Relaxed structures from a DFT study of Mn at the Σ3 (112)[1-10] symmetric tilt grain boundary in fcc Cu

They can include metastable forms and reference structures, such as a clean host or a free molecule. Learned potentials proposed many of the starting structures, and made any amorphous part.

A slab (Cu231Mn, net moment 4.6 μB), relaxed in r2SCAN with the first 20 atoms held:
232
Lattice="5.0567 6.1932 0 -5.0567 6.1932 0 0 0 54.39" pbc="T T F"
Cu -2.526 3.67 26.237
Cu 0.003 3.67 26.237
Cu 2.531 3.67 26.237
Cu 0.003 9.863 26.237
Cu -3.79 5.796 26.675
Cu -1.262 5.796 26.675
Cu 1.267 5.796 26.675
Cu 3.795 5.796 26.675
Cu -1.262 1.969 27.656
Cu 1.267 1.969 27.656
Cu -1.262 8.162 27.656
Cu 1.267 8.162 27.656
Cu 0.003 0.103 28.703
Cu -1.262 4.193 28.675
Cu 1.267 4.193 28.675
Cu -2.526 6.297 28.703
Cu 0.003 6.297 28.703
Cu 2.531 6.297 28.703
Cu -1.262 10.386 28.675
Cu 1.267 10.386 28.675
Cu -1.276 3.773 6.471
Cu 1.252 3.773 6.471
Cu -1.276 9.966 6.471
Cu 1.252 9.966 6.471
Cu -2.541 5.8 7.099
Cu -0.012 5.8 7.099
Cu 2.516 5.8 7.099
Cu -0.012 11.993 7.099
Cu -1.277 1.65 7.754
Cu 1.251 1.65 7.754
Cu -1.277 7.843 7.754
Cu 1.251 7.843 7.754
Cu -2.541 3.702 8.554
Cu -0.013 3.702 8.554
Cu 2.515 3.702 8.554
Cu -0.013 9.895 8.554
Cu -3.805 5.802 9.267
Cu -1.277 5.802 9.267
Cu 1.252 5.802 9.267
Cu 3.78 5.802 9.267
Cu -0.012 1.666 9.985
Cu -2.54 7.859 9.985
Cu -0.012 7.859 9.985
Cu 2.517 7.859 9.985
Cu -1.275 3.735 10.724
Cu 1.253 3.735 10.724
Cu -1.275 9.928 10.724
Cu 1.253 9.928 10.724
Cu -2.538 5.799 11.454
Cu -0.009 5.799 11.454
Cu 2.519 5.799 11.454
Cu -0.009 11.992 11.454
Cu -1.273 1.669 12.179
Cu 1.255 1.669 12.179
Cu -1.273 7.862 12.179
Cu 1.255 7.862 12.179
Cu -2.537 3.732 12.913
Cu -0.009 3.732 12.913
Cu 2.519 3.732 12.913
Cu -0.009 9.925 12.913
Cu -3.801 5.797 13.645
Cu -1.272 5.797 13.645
Cu 1.256 5.797 13.645
Cu 3.784 5.797 13.645
Cu -0.007 1.666 14.371
Cu -2.535 7.86 14.371
Cu -0.007 7.86 14.371
Cu 2.521 7.86 14.371
Cu -1.27 3.729 15.102
Cu 1.258 3.729 15.102
Cu -1.27 9.922 15.102
Cu 1.258 9.922 15.102
Cu -2.534 5.792 15.833
Cu -0.005 5.792 15.833
Cu 2.523 5.792 15.833
Cu -0.005 11.985 15.833
Cu -1.269 1.663 16.56
Cu 1.259 1.663 16.56
Cu -1.269 7.856 16.56
Cu 1.259 7.856 16.56
Cu -2.533 3.726 17.296
Cu -0.005 3.726 17.296
Cu 2.524 3.726 17.296
Cu -0.005 9.919 17.296
Cu -3.796 5.787 18.023
Cu -1.268 5.787 18.023
Cu 1.261 5.787 18.023
Cu 3.789 5.787 18.023
Cu -0.002 1.659 18.746
Cu -2.531 7.852 18.746
Cu -0.002 7.852 18.746
Cu 2.526 7.852 18.746
Cu -1.266 3.722 19.495
Cu 1.262 3.722 19.495
Cu -1.266 9.915 19.495
Cu 1.262 9.915 19.495
Cu -2.53 5.783 20.21
Cu -0.001 5.783 20.21
Cu 2.527 5.783 20.21
Cu -0.001 11.976 20.21
Cu -1.265 1.656 20.928
Cu 1.264 1.656 20.929
Cu -1.265 7.849 20.928
Cu 1.264 7.849 20.928
Cu -2.528 3.717 21.702
Cu 0 3.717 21.702
Cu 2.528 3.717 21.702
Cu 0 9.91 21.702
Cu -3.792 5.774 22.392
Cu -1.263 5.774 22.392
Cu 1.265 5.774 22.392
Cu 3.793 5.774 22.392
Cu 0.002 1.652 23.104
Cu -2.527 7.845 23.104
Cu 0.002 7.845 23.104
Cu 2.53 7.845 23.104
Cu -1.262 3.711 23.931
Cu 1.266 3.711 23.931
Cu -1.262 9.904 23.931
Cu 1.266 9.904 23.931
Cu -2.526 5.763 24.555
Cu 0.003 5.763 24.555
Cu 2.531 5.763 24.555
Cu 0.003 11.956 24.555
Cu -1.26 1.648 25.266
Cu 1.268 1.648 25.266
Cu -1.26 7.841 25.266
Cu 1.268 7.841 25.266
Cu 0.004 2.362 29.82
Cu -2.524 8.556 29.82
Cu 0.004 8.556 29.82
Cu 2.533 8.556 29.82
Cu -3.788 6.603 30.742
Cu -1.26 6.603 30.741
Cu 1.269 6.603 30.742
Cu 3.797 6.603 30.741
Cu -2.523 4.519 31.045
Cu 0.005 4.519 31.045
Cu 2.534 4.519 31.045
Cu 0.005 10.712 31.045
Cu -1.259 2.547 32.007
Cu 1.269 2.547 32.007
Cu -1.259 8.74 32.007
Cu 1.269 8.74 32.007
Cu 0.004 0.489 32.82
Cu -2.524 6.683 32.82
Cu 0.004 6.683 32.82
Cu 2.533 6.683 32.82
Cu -1.261 4.619 33.362
Cu 1.268 4.619 33.362
Cu -1.261 10.813 33.362
Cu 1.268 10.812 33.362
Cu 0.003 2.581 34.195
Cu -2.525 8.774 34.195
Cu 0.003 8.774 34.195
Cu 2.532 8.774 34.196
Cu -3.79 6.702 34.952
Cu -1.262 6.702 34.952
Cu 1.267 6.702 34.952
Cu 3.795 6.702 34.952
Cu -2.527 4.641 35.606
Cu 0.001 4.641 35.605
Cu 2.53 4.641 35.605
Cu 0.001 10.834 35.605
Cu -1.263 2.585 36.381
Cu 1.265 2.585 36.381
Cu -1.263 8.778 36.381
Cu 1.265 8.778 36.381
Cu 0 0.516 37.119
Cu -2.529 6.71 37.119
Cu -0.001 6.709 37.119
Cu 2.528 6.71 37.119
Cu -3.794 4.649 37.819
Cu -1.266 4.649 37.819
Cu 1.263 4.649 37.818
Cu 3.791 4.649 37.818
Cu 0 2.587 38.567
Cu -2.53 8.78 38.567
Cu -0.002 8.78 38.567
Cu 2.527 8.781 38.567
Cu -3.794 6.715 39.302
Cu -1.266 6.715 39.302
Cu 1.262 6.715 39.301
Cu 3.791 6.715 39.301
Cu -2.531 4.654 40.019
Cu -0.003 4.653 40.018
Cu 2.525 4.652 40.017
Cu -0.003 10.846 40.018
Cu -1.267 2.592 40.751
Cu 1.261 2.591 40.754
Cu -1.269 8.785 40.754
Cu 1.26 8.785 40.751
Cu -0.004 0.525 41.487
Cu -2.533 6.721 41.49
Cu -0.006 6.718 41.487
Cu 2.524 6.718 41.483
Cu -3.798 4.657 42.214
Cu -1.269 4.656 42.214
Cu 1.26 4.655 42.214
Cu 3.786 4.655 42.214
Cu -0.003 2.593 42.942
Cu -2.533 8.787 42.949
Cu -0.007 8.786 42.942
Cu 2.523 8.783 42.936
Cu -3.797 6.724 43.68
Cu -1.272 6.724 43.68
Cu 1.257 6.718 43.671
Cu 3.787 6.719 43.671
Cu -0.009 4.65 44.404
Cu -2.536 4.651 44.402
Cu 2.521 4.652 44.412
Cu -0.006 10.843 44.404
Cu -1.273 2.59 45.12
Cu 1.266 2.599 45.15
Cu -1.281 8.792 45.15
Cu 1.258 8.784 45.12
Cu -0.001 0.503 45.84
Cu -0.016 6.697 45.841
Cu 2.52 6.69 45.84
Cu -2.537 6.69 45.863
Cu -1.281 4.618 46.624
Cu 1.232 4.652 46.632
Cu -1.25 10.846 46.632
Cu 1.263 10.812 46.624
Cu -0.039 2.576 47.307
Cu 0.023 8.77 47.308
Cu 2.52 8.774 47.299
Mn -2.536 8.84 47.544
Cu 1.267 6.743 47.935
Cu 3.774 6.743 47.935
Cu -3.828 6.695 47.95
Cu -1.245 6.694 47.95

A slab (Cu231Mn, net moment 4.7 μB), relaxed in r2SCAN with the first 20 atoms held:
232
Lattice="5.0567 6.1932 0 -5.0567 6.1932 0 0 0 54.39" pbc="T T F"
Cu -2.526 3.67 26.237
Cu 0.003 3.67 26.237
Cu 2.531 3.67 26.237
Cu 0.003 9.863 26.237
Cu -3.79 5.796 26.675
Cu -1.262 5.796 26.675
Cu 1.267 5.796 26.675
Cu 3.795 5.796 26.675
Cu -1.262 1.969 27.656
Cu 1.267 1.969 27.656
Cu -1.262 8.162 27.656
Cu 1.267 8.162 27.656
Cu 0.003 0.103 28.703
Cu -1.262 4.193 28.675
Cu 1.267 4.193 28.675
Cu -2.526 6.297 28.703
Cu 0.003 6.297 28.703
Cu 2.531 6.297 28.703
Cu -1.262 10.386 28.675
Cu 1.267 10.386 28.675
Cu -1.278 3.773 6.471
Cu 1.251 3.773 6.471
Cu -1.278 9.966 6.471
Cu 1.251 9.966 6.471
Cu -2.542 5.8 7.099
Cu -0.014 5.8 7.099
Cu 2.515 5.8 7.099
Cu -0.014 11.993 7.099
Cu -1.279 1.65 7.754
Cu 1.25 1.65 7.754
Cu -1.279 7.843 7.754
Cu 1.25 7.843 7.754
Cu -2.543 3.702 8.553
Cu -0.014 3.702 8.554
Cu 2.514 3.702 8.554
Cu -0.014 9.895 8.554
Cu -3.807 5.802 9.266
Cu -1.278 5.802 9.266
Cu 1.25 5.802 9.266
Cu 3.779 5.802 9.266
Cu -0.013 1.665 9.985
Cu -2.541 7.859 9.985
Cu -0.013 7.859 9.985
Cu 2.515 7.859 9.985
Cu -1.276 3.735 10.723
Cu 1.252 3.735 10.723
Cu -1.276 9.928 10.723
Cu 1.252 9.928 10.723
Cu -2.539 5.799 11.453
Cu -0.011 5.799 11.453
Cu 2.518 5.799 11.453
Cu -0.011 11.992 11.453
Cu -1.274 1.668 12.178
Cu 1.254 1.669 12.178
Cu -1.274 7.862 12.178
Cu 1.254 7.862 12.178
Cu -2.539 3.732 12.912
Cu -0.01 3.732 12.912
Cu 2.518 3.732 12.912
Cu -0.01 9.925 12.912
Cu -3.802 5.797 13.644
Cu -1.274 5.797 13.644
Cu 1.255 5.797 13.644
Cu 3.783 5.797 13.644
Cu -0.008 1.666 14.371
Cu -2.537 7.859 14.371
Cu -0.008 7.859 14.371
Cu 2.52 7.859 14.371
Cu -1.271 3.729 15.102
Cu 1.257 3.729 15.102
Cu -1.271 9.922 15.102
Cu 1.257 9.922 15.102
Cu -2.535 5.792 15.833
Cu -0.006 5.792 15.833
Cu 2.522 5.792 15.833
Cu -0.006 11.985 15.833
Cu -1.27 1.663 16.56
Cu 1.258 1.663 16.56
Cu -1.27 7.856 16.56
Cu 1.258 7.856 16.56
Cu -2.534 3.725 17.296
Cu -0.005 3.725 17.296
Cu 2.523 3.725 17.296
Cu -0.006 9.919 17.296
Cu -3.797 5.787 18.023
Cu -1.268 5.787 18.023
Cu 1.26 5.787 18.023
Cu 3.788 5.787 18.023
Cu -0.003 1.659 18.745
Cu -2.531 7.852 18.745
Cu -0.003 7.852 18.745
Cu 2.525 7.852 18.745
Cu -1.267 3.722 19.495
Cu 1.262 3.722 19.495
Cu -1.267 9.915 19.495
Cu 1.262 9.915 19.495
Cu -2.53 5.783 20.21
Cu -0.002 5.783 20.21
Cu 2.526 5.783 20.21
Cu -0.002 11.976 20.21
Cu -1.266 1.655 20.928
Cu 1.263 1.655 20.928
Cu -1.266 7.849 20.928
Cu 1.263 7.849 20.928
Cu -2.529 3.717 21.702
Cu -0.001 3.717 21.702
Cu 2.528 3.717 21.702
Cu -0.001 9.91 21.702
Cu -3.792 5.774 22.392
Cu -1.264 5.774 22.392
Cu 1.265 5.774 22.392
Cu 3.793 5.774 22.392
Cu 0.001 1.652 23.104
Cu -2.527 7.845 23.104
Cu 0.001 7.845 23.104
Cu 2.529 7.845 23.104
Cu -1.263 3.711 23.931
Cu 1.266 3.711 23.931
Cu -1.262 9.904 23.931
Cu 1.266 9.904 23.931
Cu -2.526 5.763 24.555
Cu 0.002 5.763 24.555
Cu 2.531 5.763 24.555
Cu 0.002 11.956 24.555
Cu -1.261 1.648 25.266
Cu 1.268 1.648 25.266
Cu -1.261 7.841 25.266
Cu 1.268 7.841 25.266
Cu 0.004 2.363 29.819
Cu -2.525 8.557 29.82
Cu 0.004 8.557 29.819
Cu 2.532 8.557 29.82
Cu -3.789 6.605 30.742
Cu -1.26 6.605 30.742
Cu 1.268 6.605 30.742
Cu 3.797 6.605 30.742
Cu -2.523 4.521 31.043
Cu 0.005 4.521 31.043
Cu 2.533 4.521 31.043
Cu 0.005 10.714 31.043
Cu -1.259 2.551 32.006
Cu 1.269 2.551 32.006
Cu -1.259 8.744 32.006
Cu 1.269 8.744 32.006
Cu 0.004 0.495 32.82
Cu -2.525 6.688 32.82
Cu 0.004 6.688 32.82
Cu 2.532 6.688 32.82
Cu -1.262 4.625 33.361
Cu 1.267 4.625 33.361
Cu -1.262 10.818 33.36
Cu 1.267 10.818 33.361
Cu 0.002 2.587 34.194
Cu -2.526 8.78 34.195
Cu 0.002 8.78 34.195
Cu 2.531 8.78 34.194
Cu -3.791 6.709 34.951
Cu -1.263 6.709 34.951
Cu 1.266 6.709 34.951
Cu 3.794 6.709 34.952
Cu -2.528 4.648 35.605
Cu 0 4.648 35.605
Cu 2.529 4.648 35.604
Cu 0 10.841 35.604
Cu -1.264 2.593 36.381
Cu 1.264 2.593 36.38
Cu -1.264 8.786 36.38
Cu 1.264 8.786 36.38
Cu -0.001 0.525 37.118
Cu -2.53 6.718 37.119
Cu -0.002 6.718 37.118
Cu 2.526 6.718 37.118
Cu -3.796 4.657 37.818
Cu -1.267 4.657 37.818
Cu 1.261 4.657 37.818
Cu 3.79 4.657 37.817
Cu -0.002 2.597 38.567
Cu -2.531 8.79 38.566
Cu -0.003 8.79 38.566
Cu 2.525 8.79 38.566
Cu -3.794 6.725 39.3
Cu -1.268 6.725 39.302
Cu 1.259 6.725 39.3
Cu 3.789 6.725 39.297
Cu -2.533 4.663 40.018
Cu -0.005 4.663 40.019
Cu 2.524 4.662 40.017
Cu -0.005 10.855 40.017
Cu -1.27 2.602 40.751
Cu 1.26 2.602 40.753
Cu -1.27 8.794 40.752
Cu 1.257 8.795 40.753
Cu -0.007 0.536 41.479
Cu -2.534 6.73 41.489
Cu -0.008 6.73 41.49
Cu 2.521 6.73 41.479
Cu -3.803 4.668 42.214
Cu -1.271 4.668 42.215
Cu 1.26 4.668 42.214
Cu 3.785 4.665 42.214
Cu -0.005 2.605 42.937
Cu -2.534 8.798 42.947
Cu -0.009 8.798 42.947
Cu 2.518 8.798 42.937
Cu -3.803 6.735 43.671
Cu -1.273 6.733 43.683
Cu 1.258 6.735 43.671
Cu 3.784 6.727 43.657
Cu -2.545 4.664 44.402
Cu -0.002 4.665 44.402
Cu 2.52 4.662 44.417
Cu -0.01 10.855 44.416
Cu -1.275 2.596 45.109
Cu 1.253 2.61 45.134
Cu -1.274 8.802 45.142
Cu 1.255 8.804 45.133
Cu -0.018 0.51 45.827
Cu 2.524 6.703 45.827
Cu -2.535 6.706 45.858
Cu -0.016 6.706 45.859
Cu -1.276 4.635 46.589
Cu -3.796 4.667 46.658
Cu 1.244 4.668 46.659
Cu 3.781 4.654 46.655
Cu -0.02 2.626 47.293
Cu -2.541 8.802 47.309
Cu -0.01 8.802 47.31
Cu 2.526 8.82 47.294
Cu -3.857 6.8 47.921
Cu 1.307 6.801 47.922
Cu 3.782 6.786 47.921
Mn -1.274 6.67 48.142

A slab (Cu231Mn, net moment 4.5 μB), relaxed in r2SCAN with the first 20 atoms held:
232
Lattice="5.0567 6.1932 0 -5.0567 6.1932 0 0 0 54.39" pbc="T T F"
Cu -2.526 3.67 26.237
Cu 0.003 3.67 26.237
Cu 2.531 3.67 26.237
Cu 0.003 9.863 26.237
Cu -3.79 5.796 26.675
Cu -1.262 5.796 26.675
Cu 1.267 5.796 26.675
Cu 3.795 5.796 26.675
Cu -1.262 1.969 27.656
Cu 1.267 1.969 27.656
Cu -1.262 8.162 27.656
Cu 1.267 8.162 27.656
Cu 0.003 0.103 28.703
Cu -1.262 4.193 28.675
Cu 1.267 4.193 28.675
Cu -2.526 6.297 28.703
Cu 0.003 6.297 28.703
Cu 2.531 6.297 28.703
Cu -1.262 10.386 28.675
Cu 1.267 10.386 28.675
Cu -1.276 10.089 6.394
Cu -1.277 3.726 6.461
Cu 1.286 3.709 6.453
Cu 1.218 9.903 6.453
Cu -2.566 5.724 7.088
Cu 0.013 5.724 7.088
Cu 2.503 5.812 7.095
Cu 0 12.005 7.095
Mn -1.277 7.86 7.559
Cu -1.277 1.638 7.76
Cu 1.222 1.627 7.768
Cu 1.281 7.82 7.767
Cu 2.513 3.721 8.541
Cu -0.01 9.914 8.541
Cu -2.541 3.683 8.555
Cu -0.013 3.683 8.555
Cu -3.797 5.802 9.275
Cu -1.276 5.793 9.259
Cu 1.244 5.803 9.275
Cu 3.78 5.805 9.267
Cu -0.013 1.661 10
Cu -2.534 7.863 9.972
Cu -0.017 7.863 9.972
Cu 2.52 7.855 10
Cu -1.275 3.733 10.728
Cu 1.255 3.733 10.722
Cu -1.274 9.93 10.713
Cu 1.253 9.927 10.722
Cu -2.537 5.801 11.453
Cu -0.011 5.801 11.454
Cu 2.519 5.797 11.458
Cu -0.009 11.99 11.458
Cu -1.273 1.667 12.188
Cu 1.257 1.669 12.182
Cu -1.273 7.863 12.174
Cu 1.254 7.863 12.182
Cu -2.538 3.733 12.912
Cu -0.008 3.733 12.912
Cu 2.521 3.731 12.911
Cu -0.011 9.925 12.911
Cu -3.8 5.797 13.646
Cu -1.272 5.797 13.644
Cu 1.256 5.797 13.646
Cu 3.785 5.796 13.649
Cu -0.007 1.667 14.373
Cu -2.534 7.859 14.371
Cu -0.008 7.86 14.371
Cu 2.521 7.86 14.373
Cu -1.27 3.729 15.101
Cu 1.259 3.729 15.102
Cu -1.27 9.922 15.102
Cu 1.258 9.923 15.101
Cu -2.533 5.792 15.834
Cu -0.006 5.792 15.834
Cu 2.522 5.792 15.834
Cu -0.005 11.985 15.834
Cu -1.269 1.663 16.561
Cu 1.26 1.663 16.56
Cu -1.269 7.856 16.56
Cu 1.259 7.856 16.56
Cu -2.533 3.725 17.296
Cu -0.005 3.725 17.296
Cu 2.524 3.726 17.296
Cu -0.005 9.919 17.296
Cu -3.796 5.787 18.024
Cu -1.267 5.788 18.024
Cu 1.261 5.787 18.024
Cu 3.789 5.787 18.023
Cu -0.002 1.659 18.746
Cu -2.531 7.853 18.746
Cu -0.002 7.853 18.746
Cu 2.526 7.853 18.746
Cu -1.266 3.722 19.495
Cu 1.262 3.722 19.495
Cu -1.266 9.916 19.495
Cu 1.262 9.915 19.495
Cu -2.53 5.783 20.211
Cu -0.001 5.783 20.211
Cu 2.527 5.783 20.211
Cu -0.002 11.976 20.211
Cu -1.265 1.656 20.929
Cu 1.264 1.656 20.929
Cu -1.265 7.849 20.928
Cu 1.263 7.849 20.929
Cu -2.529 3.717 21.702
Cu 0 3.717 21.702
Cu 2.528 3.717 21.702
Cu 0 9.911 21.702
Cu -3.792 5.774 22.392
Cu -1.263 5.774 22.392
Cu 1.265 5.774 22.392
Cu 3.793 5.774 22.392
Cu 0.002 1.652 23.104
Cu -2.527 7.845 23.104
Cu 0.001 7.846 23.104
Cu 2.53 7.846 23.104
Cu -1.262 3.711 23.931
Cu 1.266 3.711 23.931
Cu -1.262 9.905 23.931
Cu 1.266 9.904 23.931
Cu -2.526 5.763 24.555
Cu 0.003 5.763 24.555
Cu 2.531 5.763 24.555
Cu 0.003 11.956 24.556
Cu -1.26 1.648 25.266
Cu 1.268 1.648 25.266
Cu -1.26 7.842 25.266
Cu 1.268 7.841 25.266
Cu 0.004 2.363 29.819
Cu -2.525 8.556 29.82
Cu 0.004 8.556 29.82
Cu 2.532 8.556 29.82
Cu -3.789 6.605 30.742
Cu -1.26 6.604 30.742
Cu 1.268 6.604 30.742
Cu 3.797 6.604 30.742
Cu -2.523 4.52 31.043
Cu 0.005 4.52 31.043
Cu 2.534 4.52 31.043
Cu 0.005 10.714 31.043
Cu -1.259 2.55 32.007
Cu 1.269 2.55 32.007
Cu -1.259 8.743 32.007
Cu 1.269 8.743 32.007
Cu 0.004 0.494 32.82
Cu -2.525 6.687 32.82
Cu 0.004 6.687 32.82
Cu 2.532 6.687 32.82
Cu -1.261 4.624 33.361
Cu 1.267 4.624 33.36
Cu -1.261 10.817 33.361
Cu 1.267 10.817 33.36
Cu 0.003 2.586 34.195
Cu -2.526 8.779 34.195
Cu 0.003 8.779 34.195
Cu 2.531 8.779 34.195
Cu -3.791 6.708 34.951
Cu -1.262 6.708 34.951
Cu 1.266 6.708 34.951
Cu 3.794 6.708 34.951
Cu -2.528 4.647 35.605
Cu 0.001 4.647 35.605
Cu 2.529 4.647 35.605
Cu 0.001 10.84 35.605
Cu -1.264 2.592 36.381
Cu 1.264 2.592 36.381
Cu -1.264 8.785 36.381
Cu 1.264 8.785 36.381
Cu -0.001 0.524 37.118
Cu -2.53 6.717 37.118
Cu -0.001 6.717 37.118
Cu 2.527 6.717 37.118
Cu -3.795 4.656 37.818
Cu -1.267 4.656 37.818
Cu 1.262 4.656 37.818
Cu 3.79 4.656 37.818
Cu -0.002 2.595 38.567
Cu -2.531 8.789 38.567
Cu -0.002 8.789 38.567
Cu 2.526 8.789 38.567
Cu -3.796 6.724 39.3
Cu -1.267 6.724 39.3
Cu 1.261 6.723 39.3
Cu 3.789 6.724 39.3
Cu -2.533 4.661 40.017
Cu -0.004 4.661 40.017
Cu 2.524 4.661 40.017
Cu -0.005 10.855 40.017
Cu -1.27 2.6 40.753
Cu 1.259 2.6 40.753
Cu -1.27 8.793 40.753
Cu 1.259 8.793 40.753
Cu -0.006 0.534 41.485
Cu -2.535 6.728 41.485
Cu -0.006 6.728 41.485
Cu 2.522 6.728 41.485
Cu -3.799 4.665 42.215
Cu -1.271 4.665 42.215
Cu 1.258 4.665 42.215
Cu 3.786 4.665 42.215
Cu -0.007 2.603 42.943
Cu -2.535 8.796 42.943
Cu -0.007 8.796 42.943
Cu 2.522 8.796 42.943
Cu -3.8 6.732 43.673
Cu -1.272 6.731 43.673
Cu 1.256 6.731 43.673
Cu 3.785 6.731 43.673
Cu -2.537 4.663 44.41
Cu -0.009 4.663 44.41
Cu 2.519 4.663 44.41
Cu -0.009 10.856 44.41
Cu -1.274 2.607 45.129
Cu 1.254 2.607 45.129
Cu -1.274 8.8 45.129
Cu 1.254 8.8 45.129
Cu -0.01 0.506 45.842
Cu -2.538 6.7 45.842
Cu -0.01 6.7 45.842
Cu 2.518 6.7 45.842
Cu -1.274 4.648 46.641
Cu 1.254 4.649 46.641
Cu 3.782 4.648 46.641
Cu 1.254 10.842 46.641
Cu -0.009 2.605 47.296
Cu -2.538 8.798 47.296
Cu -0.01 8.798 47.296
Cu 2.519 8.798 47.296
Cu -3.802 6.772 47.925
Cu -1.274 6.772 47.925
Cu 1.255 6.772 47.925
Cu 3.783 6.772 47.925
